Relaxed structures from a DFT study of TaCl4 adsorbed on Si-terminated TaSi2(10-12)

They can include metastable forms and reference structures, such as a clean host or a free molecule. Learned potentials proposed many of the starting structures, and made any amorphous part.

A slab (Cl4Si60Ta28), relaxed in rev-vdW-DF2 with the first 45 atoms held:
92
Lattice="14.3049 0 0 -4.6427 10.6756 0 0 0 25" pbc="T T F"
Si 10.787 1.638 6
Si 6.519 2.264 6.038
Si -0.298 5.197 6
Si 9.74 5.822 6.038
Si 2.923 8.755 6
Si -1.344 9.381 6.038
Si 13.721 0.529 6.488
Si 2.636 4.087 6.488
Si 5.857 7.646 6.488
Ta 8.317 0.564 6.88
Si 4.068 1.101 6.86
Ta 11.538 4.123 6.88
Si 7.289 4.66 6.86
Ta 0.454 7.681 6.88
Si 10.509 8.218 6.86
Ta 0.257 3.004 7.31
Ta 3.478 6.563 7.31
Ta 6.698 10.121 7.31
Ta 1.67 0.107 7.74
Ta 4.891 3.665 7.74
Ta 8.112 7.224 7.74
Si 9.069 3.049 7.759
Si -2.015 6.607 7.759
Si 1.205 10.166 7.759
Si 12.182 1.921 8.132
Si 1.098 5.48 8.132
Si 4.319 9.038 8.132
Si 6.761 2.045 8.581
Si 2.493 2.671 8.62
Si 9.981 5.604 8.581
Si 5.714 6.229 8.62
Si -1.103 9.162 8.581
Si 8.935 9.788 8.62
Si 9.695 0.936 9.069
Si -1.389 4.494 9.069
Si 1.831 8.053 9.069
Si 0.042 1.508 9.442
Si 3.263 5.067 9.442
Si 6.483 8.625 9.442
Ta 4.291 0.971 9.461
Ta 7.512 4.53 9.461
Ta 10.733 8.088 9.461
Ta 10.536 3.411 9.891
Ta -0.548 6.97 9.891
Ta 2.672 10.528 9.891
Ta 11.955 0.509 10.296
Si 5.064 3.44 10.333
Ta 0.852 4.078 10.299
Si 8.296 7.004 10.348
Ta 4.088 7.627 10.307
Si -2.822 10.558 10.309
Si 8.179 2.321 10.697
Si 11.388 5.882 10.734
Si 0.315 9.442 10.687
Si 2.693 2.446 11.212
Si 12.762 3.095 11.172
Si 5.902 5.961 11.216
Si 1.692 6.64 11.165
Si 4.899 10.21 11.165
Si 9.138 9.552 11.261
Si 5.64 1.375 11.732
Si -2.198 8.465 11.684
Si 8.881 4.894 11.768
Ta 0.284 1.417 11.997
Ta 3.49 4.956 12.021
Ta 6.712 8.579 11.973
Si 10.434 1.915 12.165
Si -0.683 5.465 12.211
Si 2.519 9.01 12.176
Ta 3.338 0.227 12.375
Ta 6.533 3.773 12.505
Ta 9.759 7.354 12.53
Ta 7.899 0.844 12.789
Ta 0.061 8.028 12.83
Si 1.128 3.821 12.936
Si 12.192 0.228 12.964
Ta 11.151 4.489 12.96
Si 4.36 7.333 12.959
Si 4.04 2.666 13.227
Si 7.18 6.478 13.211
Si -3.626 9.879 13.157
Si 12.789 2.554 13.547
Si 8.886 3.003 13.639
Si 1.672 6.191 13.571
Si -2.141 6.937 13.592
Si 4.808 9.662 13.568
Si 1.018 10.413 13.616
Ta 8.513 5.159 14.861
Cl 6.275 4.078 15.056
Cl 9.352 7.516 15.075
Cl 10.942 4.794 15.482
Cl 8.205 5.297 17.175

A slab (Cl4Si60Ta28), relaxed in rev-vdW-DF2 with the first 45 atoms held:
92
Lattice="14.3049 0 0 -4.6427 10.6756 0 0 0 25" pbc="T T F"
Si 10.787 1.638 6
Si 6.519 2.264 6.038
Si -0.298 5.197 6
Si 9.74 5.822 6.038
Si 2.923 8.755 6
Si -1.344 9.381 6.038
Si 13.721 0.529 6.488
Si 2.636 4.087 6.488
Si 5.857 7.646 6.488
Ta 8.317 0.564 6.88
Si 4.068 1.101 6.86
Ta 11.538 4.123 6.88
Si 7.289 4.66 6.86
Ta 0.454 7.681 6.88
Si 10.509 8.218 6.86
Ta 0.257 3.004 7.31
Ta 3.478 6.563 7.31
Ta 6.698 10.121 7.31
Ta 1.67 0.107 7.74
Ta 4.891 3.665 7.74
Ta 8.112 7.224 7.74
Si 9.069 3.049 7.759
Si -2.015 6.607 7.759
Si 1.205 10.166 7.759
Si 12.182 1.921 8.132
Si 1.098 5.48 8.132
Si 4.319 9.038 8.132
Si 6.761 2.045 8.581
Si 2.493 2.671 8.62
Si 9.981 5.604 8.581
Si 5.714 6.229 8.62
Si -1.103 9.162 8.581
Si 8.935 9.788 8.62
Si 9.695 0.936 9.069
Si -1.389 4.494 9.069
Si 1.831 8.053 9.069
Si 0.042 1.508 9.442
Si 3.263 5.067 9.442
Si 6.483 8.625 9.442
Ta 4.291 0.971 9.461
Ta 7.512 4.53 9.461
Ta 10.733 8.088 9.461
Ta 10.536 3.411 9.891
Ta -0.548 6.97 9.891
Ta 2.672 10.528 9.891
Ta 11.95 0.511 10.294
Si 5.034 3.438 10.298
Ta 0.86 4.077 10.316
Si 8.279 7.013 10.3
Ta 4.086 7.664 10.333
Si -2.815 10.561 10.3
Si 8.161 2.315 10.748
Si 11.403 5.886 10.737
Si 0.321 9.443 10.698
Si 2.709 2.47 11.249
Si 12.787 3.083 11.158
Si 5.915 6.042 11.241
Si 1.698 6.643 11.174
Si 9.157 9.582 11.235
Si 4.913 10.209 11.164
Si 5.688 1.359 11.723
Si 8.93 4.936 11.687
Si -2.212 8.484 11.702
Ta 0.298 1.401 12.012
Si 10.361 1.877 12.021
Ta 3.517 4.971 12.039
Ta 6.759 8.554 12.012
Si -0.683 5.485 12.226
Si 2.542 9.033 12.217
Ta 3.337 0.238 12.366
Ta 6.522 3.828 12.366
Ta 9.766 7.369 12.384
Ta 0.041 8.033 12.845
Si 12.189 0.39 12.938
Ta 11.19 4.406 12.92
Ta 7.98 0.888 12.99
Si 1.133 3.864 12.953
Si 4.371 7.424 12.973
Si 4.157 2.664 13.233
Si 7.378 6.257 13.201
Si -3.732 9.795 13.229
Si 8.674 3.381 13.559
Si 1.717 6.266 13.588
Si -2.217 6.907 13.613
Si 0.966 10.398 13.589
Si 13.074 2.712 13.689
Si 5.147 9.795 13.658
Ta 10.512 1.919 14.537
Cl 10.743 4.29 15.504
Cl 8.206 1.357 15.567
Cl 6.067 10.177 15.717
Cl 13.017 2.061 15.823

A slab (Cl4Si60Ta28), relaxed in rev-vdW-DF2 with the first 45 atoms held:
92
Lattice="14.3049 0 0 -4.6427 10.6756 0 0 0 25" pbc="T T F"
Si 10.787 1.638 6
Si 6.519 2.264 6.038
Si -0.298 5.197 6
Si 9.74 5.822 6.038
Si 2.923 8.755 6
Si -1.344 9.381 6.038
Si 13.721 0.529 6.488
Si 2.636 4.087 6.488
Si 5.857 7.646 6.488
Ta 8.317 0.564 6.88
Si 4.068 1.101 6.86
Ta 11.538 4.123 6.88
Si 7.289 4.66 6.86
Ta 0.454 7.681 6.88
Si 10.509 8.218 6.86
Ta 0.257 3.004 7.31
Ta 3.478 6.563 7.31
Ta 6.698 10.121 7.31
Ta 1.67 0.107 7.74
Ta 4.891 3.665 7.74
Ta 8.112 7.224 7.74
Si 9.069 3.049 7.759
Si -2.015 6.607 7.759
Si 1.205 10.166 7.759
Si 12.182 1.921 8.132
Si 1.098 5.48 8.132
Si 4.319 9.038 8.132
Si 6.761 2.045 8.581
Si 2.493 2.671 8.62
Si 9.981 5.604 8.581
Si 5.714 6.229 8.62
Si -1.103 9.162 8.581
Si 8.935 9.788 8.62
Si 9.695 0.936 9.069
Si -1.389 4.494 9.069
Si 1.831 8.053 9.069
Si 0.042 1.508 9.442
Si 3.263 5.067 9.442
Si 6.483 8.625 9.442
Ta 4.291 0.971 9.461
Ta 7.512 4.53 9.461
Ta 10.733 8.088 9.461
Ta 10.536 3.411 9.891
Ta -0.548 6.97 9.891
Ta 2.672 10.528 9.891
Si 5.044 3.438 10.297
Ta 0.862 4.058 10.316
Si 8.261 6.993 10.31
Ta 4.077 7.642 10.309
Si -2.811 10.575 10.31
Ta 11.961 0.567 10.434
Si 8.142 2.326 10.682
Si 11.393 5.871 10.717
Si 0.319 9.442 10.727
Si 1.699 6.636 11.144
Si 9.193 9.539 11.12
Si 2.728 2.463 11.229
Si 12.797 3.155 11.166
Si 5.92 6.01 11.222
Si 4.932 10.221 11.206
Si 5.648 1.374 11.694
Si 8.884 4.921 11.746
Si -2.178 8.465 11.739
Ta 0.336 1.445 11.966
Ta 3.52 4.945 11.996
Ta 6.702 8.498 12.045
Si 10.237 1.925 12.105
Si -0.681 5.433 12.059
Si 2.534 9.062 12.222
Ta 3.325 0.246 12.391
Ta 6.538 3.791 12.37
Ta 9.729 7.351 12.407
Ta 7.887 0.926 12.859
Ta 11.18 4.439 12.893
Si 4.319 7.421 12.937
Ta 0.086 8.024 12.935
Si 1.13 3.876 13.036
Si 12.347 1.927 13.2
Si 4.127 2.676 13.241
Si 7.306 6.217 13.234
Si -3.717 9.933 13.18
Si 8.149 10.326 13.261
Si 1.942 6.238 13.527
Si 8.819 3.307 13.61
Si -2.373 6.847 13.625
Si 4.854 9.758 13.606
Si 0.982 10.51 13.618
Ta -0.389 5.617 14.65
Cl 10.391 7.629 15.1
Cl 12.094 4.063 15.301
Cl -0.068 7.94 15.523
Cl 0.718 4.904 16.601

A slab (Cl4Si60Ta28), relaxed in rev-vdW-DF2 with the first 45 atoms held:
92
Lattice="14.3049 0 0 -4.6427 10.6756 0 0 0 25" pbc="T T F"
Si 10.787 1.638 6
Si 6.519 2.264 6.038
Si -0.298 5.197 6
Si 9.74 5.822 6.038
Si 2.923 8.755 6
Si -1.344 9.381 6.038
Si 13.721 0.529 6.488
Si 2.636 4.087 6.488
Si 5.857 7.646 6.488
Ta 8.317 0.564 6.88
Si 4.068 1.101 6.86
Ta 11.538 4.123 6.88
Si 7.289 4.66 6.86
Ta 0.454 7.681 6.88
Si 10.509 8.218 6.86
Ta 0.257 3.004 7.31
Ta 3.478 6.563 7.31
Ta 6.698 10.121 7.31
Ta 1.67 0.107 7.74
Ta 4.891 3.665 7.74
Ta 8.112 7.224 7.74
Si 9.069 3.049 7.759
Si -2.015 6.607 7.759
Si 1.205 10.166 7.759
Si 12.182 1.921 8.132
Si 1.098 5.48 8.132
Si 4.319 9.038 8.132
Si 6.761 2.045 8.581
Si 2.493 2.671 8.62
Si 9.981 5.604 8.581
Si 5.714 6.229 8.62
Si -1.103 9.162 8.581
Si 8.935 9.788 8.62
Si 9.695 0.936 9.069
Si -1.389 4.494 9.069
Si 1.831 8.053 9.069
Si 0.042 1.508 9.442
Si 3.263 5.067 9.442
Si 6.483 8.625 9.442
Ta 4.291 0.971 9.461
Ta 7.512 4.53 9.461
Ta 10.733 8.088 9.461
Ta 10.536 3.411 9.891
Ta -0.548 6.97 9.891
Ta 2.672 10.528 9.891
Ta 11.945 0.518 10.316
Si 5.058 3.454 10.301
Ta 0.865 4.106 10.333
Si 8.269 7.002 10.3
Ta 4.087 7.628 10.294
Si -2.83 10.555 10.298
Si 8.183 2.328 10.737
Si 11.405 5.884 10.698
Si 0.298 9.432 10.748
Si 2.695 2.483 11.24
Si 12.782 3.084 11.175
Si 5.936 6.024 11.235
Si 1.692 6.65 11.164
Si 9.151 9.587 11.249
Si 4.923 10.2 11.158
Si 5.709 1.377 11.687
Si 8.873 4.925 11.702
Si -2.176 8.477 11.722
Ta 0.297 1.412 12.039
Ta 3.538 4.995 12.014
Ta 6.74 8.519 12.012
Si 2.498 8.994 12.021
Si 10.4 1.927 12.226
Si -0.679 5.473 12.216
Ta 3.301 0.27 12.367
Ta 6.545 3.811 12.383
Ta 9.778 7.355 12.365
Ta 11.125 4.474 12.845
Ta 7.97 0.848 12.919
Si 4.326 7.503 12.937
Si 12.217 0.307 12.954
Si 1.15 3.862 12.972
Ta 0.116 8.004 12.989
Si 4.157 2.698 13.201
Si 7.353 6.237 13.229
Si -3.706 9.782 13.234
Si 12.801 2.707 13.588
Si 8.867 3.348 13.613
Si -2.255 6.84 13.588
Si 0.811 10.496 13.56
Si 1.922 6.232 13.657
Si 5.207 9.826 13.688
Ta 2.65 9.035 14.537
Cl 7.519 0.732 15.5
Cl 0.338 8.473 15.564
Cl 2.845 6.622 15.715
Cl 5.146 9.177 15.825
